Relaxed structures: P42/mnm CrO2(110) on R-3m B6As(10-11)

3 cells of CrO2(110) on 2 of B6As(10-11), with [1-10] along [1-210]; the film is strained by −0.8% and −1.6% in the plane and +1.3% along its normal. The learned potential PET-MAD placed the film on the substrate, for up to three pairs of terminations. DFT then relaxed up to 6 Å on each side of the interface, with the rest of the substrate held and the rest of the film rigid, and the same atoms of each slab alone.

The interface (16 As, 96 B, 24 Cr and 48 O atoms), relaxed in r2SCAN+rVV10:
184
Lattice="-3.5378 5.0061 0 -7.0838 -5.0061 0 0 0 44.8" pbc="T T F"
As -6.36 -0.746 6.595
As -4.587 4.26 6.595
B -8.611 1.417 7.542
B -3.3 1.417 7.542
B -7.251 2.381 7.459
B -1.94 2.381 7.459
B -5.266 -1.924 7.873
B -7.105 0.684 7.874
B -1.794 0.684 7.874
B -3.493 3.082 7.873
B -7.905 -3.062 8.743
B -9.067 -1.422 8.742
B -3.756 -1.422 8.742
B -6.132 1.944 8.743
B -6.189 -3.205 8.826
B -8.625 0.242 8.828
B -3.314 0.242 8.828
B -4.416 1.801 8.826
B -5.207 -1.964 9.642
B -7.126 0.757 9.642
B -1.815 0.757 9.642
B -3.434 3.042 9.642
B -3.649 -2.576 10.103
B -1.876 2.43 10.103
B -5.094 -3.599 10.327
B -3.321 1.407 10.327
As -6.187 -0.618 10.729
As -0.876 -0.618 10.729
As -7.966 -1.876 11.686
As -2.655 -1.876 11.686
B -5.508 -3.893 12.047
B -3.735 1.113 12.047
B -6.973 -4.928 12.3
B -5.2 0.078 12.3
B -7.01 -3.26 12.758
B -8.951 -0.513 12.758
B -3.641 -0.513 12.758
B -5.237 1.746 12.758
B -5.508 -2.73 13.548
B -7.95 0.725 13.548
B -2.639 0.725 13.548
B -3.735 2.276 13.548
B -5.105 -1.017 13.697
B -6.201 0.533 13.697
B -0.89 0.533 13.697
B -3.332 3.989 13.697
B -6.973 -3.234 14.487
B -8.914 -0.487 14.487
B -3.604 -0.487 14.487
B -5.2 1.772 14.487
B -5.414 -3.826 14.945
B -3.641 1.18 14.945
B -6.878 -4.861 15.198
B -5.105 0.145 15.198
As -7.958 -1.871 15.559
As -2.648 -1.871 15.559
As -4.428 -3.129 16.533
As -2.655 1.877 16.533
B -5.508 -0.14 16.893
B -0.198 -0.14 16.893
B -6.973 -1.175 17.147
B -1.662 -1.175 17.147
B -5.414 -1.766 17.605
B -7.01 0.493 17.605
B -1.699 0.493 17.605
B -3.641 3.24 17.605
B -7.281 -3.983 18.395
B -9.723 -0.528 18.395
B -4.412 -0.528 18.395
B -5.508 1.023 18.395
B -6.878 -2.27 18.543
B -7.974 -0.719 18.543
B -2.663 -0.719 18.543
B -5.105 2.736 18.543
B -5.377 -1.74 19.333
B -6.973 0.519 19.333
B -1.662 0.519 19.333
B -3.604 3.266 19.333
B -5.414 -0.073 19.791
B -0.103 -0.073 19.791
B -6.878 -1.108 20.045
B -1.567 -1.108 20.045
As -4.398 -3.108 20.379
As -2.665 1.87 20.422
As -6.207 -4.386 21.359
As -4.418 0.632 21.4
B -7.354 -1.443 21.669
B -1.921 -1.358 21.835
B -3.353 -2.369 21.898
B -8.808 -2.471 22.054
B -7.222 -3.046 22.422
B -8.82 -0.784 22.422
B -3.442 -0.729 22.502
B -5.374 2.006 22.502
B -6.176 -1.77 23.021
B -7.269 -0.224 23.021
B -4.462 -1.992 23.17
B -6.905 1.466 23.17
B -2.037 -0.256 23.528
B -1.529 1.49 23.545
B -2.644 3.068 23.545
B -4.459 3.172 23.528
B -7.005 -2.861 24.132
B -8.573 -0.641 24.133
B -3.662 -0.836 24.258
B -5.548 1.834 24.258
B -6.925 -1.141 24.488
B -3.606 -2.549 24.648
B -8.426 -2.201 24.82
B -2.107 -1.489 24.985
As -5.756 -4.067 25.067
As -5.29 0.014 25.27
O -4.389 -3.102 25.756
O -1.762 -1.245 26.334
O -6.412 -4.53 26.551
O -6.259 -2.181 27.667
Cr -0.563 -0.398 27.747
O -7.683 -0.166 27.667
O -1.631 1.152 27.675
O -2.996 3.084 27.675
Cr -8.177 -2.025 27.827
O -3.89 -0.479 27.775
Cr -5.78 -0.332 27.818
O -5.288 1.499 27.775
Cr -2.83 -2 27.855
Cr -5.279 -3.73 27.971
Cr -3.438 1.323 28.013
O -6.454 -4.561 29.036
O -1.686 -1.192 29.013
O -7.576 2.151 29.03
O -8.174 -2.023 29.671
O -5.826 -0.363 29.707
O -3.449 1.316 29.74
O -5.932 -2.714 30.94
Cr -6.995 -1.19 30.933
O -3.57 -1.039 30.946
O -8.077 0.321 30.939
O -1.21 0.629 30.948
O -5.709 1.988 30.946
O -3.348 3.656 30.948
Cr -6.416 -4.534 30.991
Cr -4.05 -2.862 30.975
Cr -1.692 -1.196 30.978
Cr -4.66 0.46 30.985
Cr -2.257 2.158 30.986
O -8.181 -2.028 32.178
O -5.82 -0.36 32.178
O -3.459 1.309 32.178
O -6.412 -4.532 32.842
O -4.051 -2.863 32.842
O -1.69 -1.194 32.842
Cr -5.232 -3.697 34.088
O -6.302 -2.182 34.088
Cr -8.181 -2.028 34.088
Cr -2.87 -2.028 34.088
O -3.941 -0.513 34.088
Cr -5.82 -0.36 34.088
Cr -0.509 -0.36 34.088
O -7.699 -0.206 34.088
O -1.58 1.155 34.088
Cr -3.459 1.309 34.088
O -5.338 1.463 34.088
O -2.976 3.131 34.088
O -6.412 -4.532 35.335
O -4.051 -2.863 35.335
O -1.69 -1.194 35.335
O -8.181 -2.028 35.999
O -5.82 -0.36 35.999
O -3.459 1.309 35.999
Cr -6.412 -4.532 37.245
Cr -4.051 -2.863 37.245
O -5.93 -2.709 37.245
Cr -7 -1.194 37.245
Cr -1.69 -1.194 37.245
O -3.569 -1.04 37.245
O -8.071 0.321 37.245
Cr -4.639 0.475 37.245
O -1.207 0.628 37.245
O -5.71 1.99 37.245
Cr -2.278 2.143 37.245
O -3.349 3.658 37.245
O -8.181 -2.028 38.492
O -5.82 -0.36 38.492
O -3.459 1.309 38.492

The strained slab of P42/mnm CrO2(110) alone (24 Cr and 48 O atoms), relaxed in r2SCAN+rVV10:
72
Lattice="-3.5378 5.0061 0 -7.0838 -5.0061 0 0 0 25.6" pbc="T T F"
O -6.342 -4.478 6.93
O -3.981 -2.809 6.93
O -1.62 -1.14 6.93
Cr -5.172 -3.65 7.964
O -6.255 -2.099 8.009
Cr -2.811 -1.982 7.964
O -3.893 -0.43 8.009
Cr -0.45 -0.313 7.965
O -7.609 -0.183 8.009
O -1.532 1.238 8.01
O -5.247 1.486 8.009
O -2.886 3.155 8.01
Cr -8.11 -1.973 8.265
Cr -5.749 -0.305 8.265
Cr -3.387 1.364 8.265
O -6.346 -4.48 9.324
O -3.985 -2.812 9.325
O -1.624 -1.143 9.324
O -8.111 -1.974 10.02
O -5.749 -0.305 10.02
O -3.388 1.363 10.02
Cr -6.341 -4.477 11.193
Cr -3.98 -2.808 11.193
O -5.861 -2.654 11.229
Cr -1.619 -1.139 11.193
O -3.5 -0.985 11.229
O -8.001 0.373 11.229
O -1.139 0.684 11.229
O -5.639 2.042 11.229
O -3.278 3.711 11.229
Cr -6.931 -1.14 11.29
Cr -4.57 0.528 11.29
Cr -2.209 2.197 11.29
O -8.112 -1.975 12.468
O -5.751 -0.306 12.468
O -3.389 1.363 12.468
O -6.343 -4.478 13.132
O -3.982 -2.809 13.132
O -1.621 -1.141 13.132
Cr -5.162 -3.644 14.379
O -6.233 -2.129 14.379
Cr -8.112 -1.975 14.379
Cr -2.801 -1.975 14.379
O -3.872 -0.46 14.379
Cr -5.751 -0.306 14.379
Cr -0.44 -0.306 14.379
O -7.63 -0.153 14.379
O -1.51 1.209 14.379
Cr -3.389 1.363 14.379
O -5.268 1.516 14.379
O -2.907 3.185 14.379
O -6.343 -4.478 15.625
O -3.982 -2.809 15.625
O -1.621 -1.141 15.625
O -8.112 -1.975 16.289
O -5.751 -0.306 16.289
O -3.389 1.363 16.289
Cr -6.343 -4.478 17.535
Cr -3.982 -2.809 17.535
O -5.861 -2.656 17.535
Cr -6.931 -1.141 17.535
Cr -1.621 -1.141 17.535
O -3.499 -0.987 17.535
O -8.002 0.374 17.535
Cr -4.57 0.528 17.535
O -1.138 0.682 17.535
O -5.641 2.043 17.535
Cr -2.209 2.197 17.535
O -3.279 3.712 17.535
O -8.112 -1.975 18.782
O -5.751 -0.306 18.782
O -3.389 1.363 18.782
